Relaxed surfaces of LuAlO3 (P63/mmc)

Miller indices refer to the conventional cell with roughly a = 3.3 Å, c = 11.7 Å. A slab's termination, or an adsorbate's site, needn't be the most stable one. Unless it was free, the lattice is the bulk crystal's, which may come from another functional.

A (10-10) slab (8 Al, 8 Lu and 24 O atoms), relaxed in r2SCAN with the first 14 atoms held:
40
Lattice="3.3695 0 0 0 11.4825 0 0 0 25.9395" pbc="T T F"
Lu 0 0 11.511
O 0 2.871 11.511
Lu 0 5.741 11.511
O 0 8.612 11.511
O 1.685 1.048 12.483
Al 1.685 2.871 12.483
O 1.685 4.693 12.483
O 0 6.789 13.456
Al 0 8.612 13.456
O 0 10.435 13.456
Lu 1.685 0 14.429
O 1.685 2.871 14.429
Lu 1.685 5.741 14.429
O 1.685 8.612 14.429
O 0 6.905 7.572
O 0 10.319 7.572
Al 0 8.612 7.979
Lu 1.685 5.817 8.57
Lu 1.685 11.407 8.57
O 1.685 8.612 8.788
O 1.685 2.871 8.851
O 0 0.946 9.512
O 0 4.795 9.512
Al 0 2.871 9.554
O 1.685 6.784 10.54
O 1.685 10.44 10.54
Al 1.685 8.612 10.64
Al 0 2.871 15.299
O 0 1.042 15.399
O 0 4.699 15.399
O 1.685 6.688 16.427
Al 1.685 8.612 16.386
O 1.685 10.536 16.427
O 0 8.612 17.089
O 0 2.871 17.151
Lu 0 0.075 17.369
Lu 0 5.666 17.369
Al 1.685 2.871 17.961
O 1.685 1.164 18.367
O 1.685 4.578 18.367

A (21-30) slab (20 Al, 20 Lu and 60 O atoms), relaxed in r2SCAN with the first 40 atoms held:
100
Lattice="8.9148 0 0 0 11.4825 0 0 0 25.9015" pbc="T T F"
O 0 6.789 10.929
Al 0 8.612 10.929
O 0 10.435 10.929
Lu 1.91 0 11.296
O 1.91 2.871 11.296
Lu 1.91 5.741 11.296
O 1.91 8.612 11.296
O 3.821 1.048 11.664
Al 3.821 2.871 11.664
O 3.821 4.693 11.664
O 5.731 6.789 12.032
Al 5.731 8.612 12.032
O 5.731 10.435 12.032
Lu 7.641 0 12.399
O 7.641 2.871 12.399
Lu 7.641 5.741 12.399
O 7.641 8.612 12.399
O 0.637 1.048 12.767
Al 0.637 2.871 12.767
O 0.637 4.693 12.767
O 2.547 6.789 13.135
Al 2.547 8.612 13.135
O 2.547 10.435 13.135
Lu 4.457 0 13.502
O 4.457 2.871 13.502
Lu 4.457 5.741 13.502
O 4.457 8.612 13.502
O 6.368 1.048 13.87
Al 6.368 2.871 13.87
O 6.368 4.693 13.87
O 8.278 6.789 14.238
Al 8.278 8.612 14.238
O 8.278 10.435 14.238
Lu 1.274 0 14.605
O 1.274 2.871 14.605
Lu 1.274 5.741 14.605
O 1.274 8.612 14.605
O 3.184 1.048 14.973
Al 3.184 2.871 14.973
O 3.184 4.693 14.973
O 0.653 6.871 7.516
O 0.653 10.352 7.516
Al 0.819 8.612 7.906
Lu 2.531 5.766 8.063
Lu 2.531 11.458 8.063
O 4.389 1.133 8.25
O 2.414 2.871 8.213
O 4.389 4.608 8.25
O 2.549 8.612 8.213
Al 4.132 2.871 8.59
O 6.365 6.911 8.688
O 6.365 10.313 8.688
Lu 8.264 5.903 9.043
Lu 8.264 11.321 9.043
Al 6.426 8.612 9.061
O 8.343 8.612 9.197
O 8.355 2.871 9.282
O 1.247 0.918 9.411
O 1.247 4.823 9.411
Al 1.189 2.871 9.488
O 3.218 6.737 9.81
O 3.218 10.486 9.81
Al 3.214 8.612 9.874
Lu 5.128 0.104 10.066
Lu 5.128 5.638 10.066
O 5.066 2.871 10.234
O 5.061 8.612 10.293
O 7.033 1.011 10.501
Al 7.094 2.871 10.544
O 7.033 4.73 10.501
O 5.066 6.752 15.4
Al 5.004 8.612 15.358
O 5.066 10.472 15.4
O 7.038 2.871 15.609
O 7.033 8.612 15.668
Lu 6.97 5.845 15.836
Lu 6.97 11.379 15.836
Al 8.885 2.871 16.028
O 8.881 0.996 16.091
O 8.881 4.745 16.091
Al 1.995 8.612 16.414
O 1.937 6.659 16.49
O 1.937 10.564 16.49
O 3.744 8.612 16.62
O 3.755 2.871 16.705
Al 5.672 2.871 16.84
Lu 3.834 0.162 16.859
Lu 3.834 5.579 16.859
O 5.734 1.169 17.214
O 5.734 4.572 17.214
Al 7.967 8.612 17.311
O 0.635 2.871 17.689
O 7.709 6.874 17.652
O 0.769 8.612 17.689
O 7.709 10.349 17.652
Lu 0.653 0.025 17.838
Lu 0.653 5.716 17.838
Al 2.365 2.871 17.996
O 2.531 1.13 18.386
O 2.531 4.611 18.386

A (20-21) slab (16 Al, 16 Lu and 48 O atoms), relaxed in r2SCAN with the first 35 atoms held:
80
Lattice="3.3695 0 0 1.6847 23.1497 0 0 0 28.0252" pbc="T T F"
Lu 3.369 10.655 11.612
O 1.685 3.798 11.721
Al 1.685 19.321 11.732
O 3.369 13.503 11.974
O 1.685 21.129 11.962
Lu 3.369 16.351 12.335
O 1.685 11.572 12.709
O 3.369 19.199 12.697
Al 1.685 13.38 12.939
O 3.369 5.754 12.95
Lu 3.369 22.046 13.059
Al 3.369 7.562 13.18
O 1.685 15.189 13.168
O 1.685 1.744 13.421
O 3.369 9.37 13.41
Lu 1.685 4.592 13.783
O 1.685 7.44 14.145
O 1.685 22.963 14.156
Al 3.369 1.622 14.386
O 3.369 17.145 14.397
Lu 1.685 10.287 14.507
O 3.369 3.43 14.616
Al 3.369 18.953 14.627
O 1.685 13.135 14.868
O 3.369 20.761 14.857
Lu 1.685 15.983 15.23
O 3.369 11.204 15.604
O 1.685 18.831 15.592
O 1.685 5.386 15.845
Al 3.369 13.013 15.833
Lu 1.685 21.678 15.954
Al 1.685 7.195 16.075
O 3.369 14.821 16.063
O 3.369 1.376 16.316
O 1.685 9.003 16.304
O 3.369 10.061 7.739
Lu 1.685 10.829 8.567
O 3.369 17.897 8.622
O 3.369 21.332 8.911
Al 3.369 19.565 9.121
O 1.685 14.079 9.303
Lu 1.685 16.531 9.385
O 3.369 11.919 9.871
O 1.685 19.639 9.943
Al 3.369 13.731 10.021
O 1.685 6.121 10.075
Lu 1.685 22.187 10.058
O 3.369 15.636 10.341
O 1.685 9.57 10.473
Al 1.685 7.806 10.581
O 3.369 2.139 10.729
Lu 3.369 4.87 10.844
O 1.685 0.061 11.144
Al 1.685 1.939 11.415
O 3.369 7.76 11.388
O 1.685 17.517 11.458
Lu 3.369 4.24 16.648
O 3.369 7.052 16.963
O 3.369 22.562 17.114
Al 1.685 1.228 17.15
Lu 3.369 9.982 17.419
O 1.685 16.684 17.412
O 1.685 3.056 17.475
Al 1.685 18.582 17.506
O 3.369 12.802 17.644
O 1.685 20.458 17.741
Lu 3.369 15.476 18.138
O 3.369 18.632 18.276
Al 1.685 12.674 18.423
O 1.685 10.922 18.509
Al 3.369 6.648 18.763
Lu 3.369 21.131 18.846
O 3.369 4.849 18.942
O 1.685 1.098 19.029
O 1.685 14.309 19.043
O 1.685 7.142 19.151
Lu 1.685 3.446 19.579
Al 3.369 0.789 19.806
O 1.685 22.216 19.945
O 3.369 2.411 20.516

A (10-11) slab (16 Al, 16 Lu and 48 O atoms), relaxed in r2SCAN with the first 30 atoms held:
80
Lattice="6.7389 0 0 1.6847 11.8475 0 0 0 26.5526" pbc="T T F"
O 3.369 0.057 11.649
O 6.739 0.057 11.649
Al 3.369 7.867 11.627
Al 6.739 7.867 11.627
Lu 1.685 4.846 11.862
Lu 5.054 4.846 11.862
Al 3.369 1.824 12.098
Al 6.739 1.824 12.098
O 3.369 9.634 12.075
O 6.739 9.634 12.075
O 3.369 3.59 12.547
O 6.739 3.59 12.547
O 1.685 7.628 12.569
O 5.054 7.628 12.569
Lu 1.685 10.41 13.276
Lu 5.054 10.41 13.276
O 3.369 1.345 13.983
O 6.739 1.345 13.983
O 1.685 5.382 14.006
O 5.054 5.382 14.006
Al 1.685 7.149 14.455
Al 5.054 7.149 14.455
O 3.369 11.186 14.477
O 6.739 11.186 14.477
Lu 3.369 4.127 14.69
Lu 6.739 4.127 14.69
Al 1.685 1.105 14.926
Al 5.054 1.105 14.926
O 1.685 8.915 14.904
O 5.054 8.915 14.904
Lu 6.76 0.581 7.848
O 1.778 6.946 8.227
O 4.963 6.932 8.307
O 6.759 2.623 8.488
O 3.37 3.066 8.736
O 5.03 0.831 8.844
O 1.711 0.795 8.916
O 1.666 10.315 8.871
Lu 3.372 5.397 8.958
Al 1.716 8.517 9.011
Lu 6.758 5.88 9.083
Al 5.012 8.469 9.118
O 5.118 10.182 9.221
Al 5.04 2.623 9.329
Al 1.714 2.609 9.359
O 5.226 4.448 9.68
O 1.529 4.456 9.687
O 6.793 8.213 9.811
O 3.312 8.44 9.884
Lu 3.424 11.042 10.325
Lu 6.687 11.211 10.366
O 3.376 6.099 11.055
O 5.052 2.106 11.197
O 1.689 2.152 11.22
O 6.734 6.122 11.214
O 5.059 2.851 15.338
O 3.366 6.82 15.333
O 6.741 6.867 15.356
O 1.678 2.873 15.497
Lu 6.791 9.609 16.186
Lu 3.315 9.778 16.227
O 1.742 0.532 16.668
O 5 0.76 16.741
O 3.525 4.517 16.865
O 6.568 4.525 16.873
Al 6.753 6.35 17.223
Al 3.34 6.364 17.194
O 1.621 10.638 17.332
Al 6.781 0.504 17.435
Al 3.338 0.456 17.541
Lu 5.035 3.093 17.47
Lu 1.683 3.576 17.594
O 3.343 8.177 17.637
O 6.763 8.141 17.708
O 5.073 10.505 17.682
O 1.684 5.907 17.817
O 5.034 6.35 18.064
O 6.83 2.041 18.245
O 3.276 2.027 18.325
Lu 5.033 8.392 18.704
